Relaxed crystal structures

GeS (Pnma), relaxed in vdW-DF3-opt2:
{"group": "Pnma", "cell": {"a": 10.53, "b": 3.678, "c": 4.279}, "sites": [["Ge", "4c", 0.1221, 0.25, 0.1276], ["S", "4c", 0.8506, 0.25, 0.4953]]}

GeO (Pnma), relaxed in vdW-DF3-opt2:
{"group": "Pnma", "cell": {"a": 9.08, "b": 3.026, "c": 4.662}, "sites": [["Ge", "4c", 0.133, 0.25, 0.2398], ["O", "4c", 0.7556, 0.25, 0.6003]]}

GeO (Pca21), relaxed in vdW-DF3-opt2:
{"group": "Pca2_1", "cell": {"a": 5.113, "b": 5.324, "c": 4.791}, "sites": [["Ge", "4a", 0.9638, 0.2197, 0], ["O", "4a", 0.121, 0.901, 0.1275]]}

SnGeO2 (P21), relaxed in vdW-DF3-opt2:
{"group": "P2_1", "cell": {"a": 5.237, "b": 4.904, "c": 5.508, "beta": 95.05}, "sites": [["Ge", "2a", 0.9851, 0, 0.2087], ["Sn", "2a", 0.4581, 0.0086, 0.7569], ["O", "2a", 0.1018, 0.1345, 0.9046], ["O", "2a", 0.6385, 0.1112, 0.1172]]}

SnGeO2 (Pc), relaxed in vdW-DF3-opt2:
{"group": "Pc", "cell": {"a": 4.935, "b": 5.521, "c": 5.213, "beta": 91.48}, "sites": [["Ge", "2a", 0, 0.2097, 0.964], ["Sn", "2a", 0.4998, 0.7611, 0.0151], ["O", "2a", 0.1149, 0.9067, 0.13], ["O", "2a", 0.6357, 0.1125, 0.8884]]}

SnGeO2 (Pc), relaxed in vdW-DF3-opt2:
{"group": "Pc", "cell": {"a": 5.45, "b": 5.269, "c": 4.947, "beta": 90.66}, "sites": [["Ge", "2a", 0.21, 0.7129, 0], ["Sn", "2a", 0.7579, 0.769, 0.4901], ["O", "2a", 0.8971, 0.8604, 0.0974], ["O", "2a", 0.1019, 0.6133, 0.6422]]}

GeS (Pca21), relaxed in vdW-DF3-opt2:
{"group": "Pca2_1", "cell": {"a": 5.493, "b": 5.517, "c": 5.502}, "sites": [["Ge", "4a", 0.9803, 0.2289, 0], ["S", "4a", 0.0177, 0.7725, 0.0432]]}

SnGeO2 (C2), relaxed in vdW-DF3-opt2:
{"group": "I2", "cell": {"a": 5.284, "b": 4.899, "c": 11.27, "beta": 90.19}, "sites": [["Ge", "4c", 0.2136, 0, 0.3508], ["Sn", "4c", 0.7241, 0.0029, 0.1312], ["O", "4c", 0.3579, 0.1313, 0.203], ["O", "4c", 0.8769, 0.1081, 0.3023]]}

SnGeO2 (P21), relaxed in vdW-DF3-opt2:
{"group": "P2_1", "cell": {"a": 5.647, "b": 4.749, "c": 5.487, "beta": 102.48}, "sites": [["Ge", "2a", 0.4677, 0.023, 0.2226], ["Sn", "2a", 0.0254, 1.0155, 0.7434], ["O", "2a", 0.1487, 0.1818, 0.1169], ["O", "2a", 0.3698, 0.823, 0.9031]]}

SnGeO2 (P-1), relaxed in vdW-DF3-opt2:
{"group": "P-1", "cell": {"a": 5.669, "b": 4.762, "c": 5.441, "alpha": 88.85, "beta": 101.62, "gamma": 90.48}, "sites": [["Ge", "2i", 0.2133, 0.004, 0.2158], ["Sn", "2i", 0.7171, 0.4894, 0.2662], ["O", "2i", 0.8946, 0.1665, 0.1131], ["O", "2i", 0.3795, 0.3047, 0.0988]]}

SnGeS2 (P21/m), relaxed in vdW-DF3-opt2:
{"group": "P2_1/m", "cell": {"a": 10.945, "b": 3.849, "c": 4.304, "beta": 89.68}, "sites": [["Ge", "2e", 0.1163, 0.25, 0.1363], ["Sn", "2e", 0.6255, 0.25, 0.3866], ["S", "2e", 0.8618, 0.25, 0.4958], ["S", "2e", 0.3388, 0.25, 0.0302]]}

PbGeS2 (P21/m), relaxed in vdW-DF3-opt2:
{"group": "P2_1/m", "cell": {"a": 11.195, "b": 3.985, "c": 4.237, "beta": 95.22}, "sites": [["Ge", "2e", 0.1198, 0.25, -0.114], ["Pb", "2e", 0.6353, 0.25, 0.2998], ["S", "2e", 0.9017, 0.25, 0.7532], ["S", "2e", 0.3885, 0.25, 0.2261]]}

Ge2OS (P-1), relaxed in vdW-DF3-opt2:
{"group": "P-1", "cell": {"a": 5.989, "b": 6.117, "c": 4.508, "alpha": 92.93, "beta": 110.01, "gamma": 81.93}, "sites": [["Ge", "2i", 0.247, 0.0055, 0.2393], ["Ge", "2i", 0.7485, 0.3443, 0.3671], ["O", "2i", 0.9129, 0.1407, 0.1516], ["S", "2i", 0.363, 0.2894, 0.0027]]}

GeO (P21/c), relaxed in vdW-DF3-opt2:
{"group": "P2_1/c", "cell": {"a": 5.184, "b": 4.622, "c": 5.496, "beta": 102.84}, "sites": [["Ge", "4e", 0.2419, 0.0158, 0.2174], ["O", "4e", 0.1029, 0.1846, 0.8894]]}

GeO (P21/c), relaxed in r2SCAN:
{"group": "P2_1/c", "cell": {"a": 5.296, "b": 4.688, "c": 5.427, "beta": 100.82}, "sites": [["Ge", "4e", 0.232, 0.0227, 0.2092], ["O", "4e", 0.0936, 0.1849, 0.8845]]}
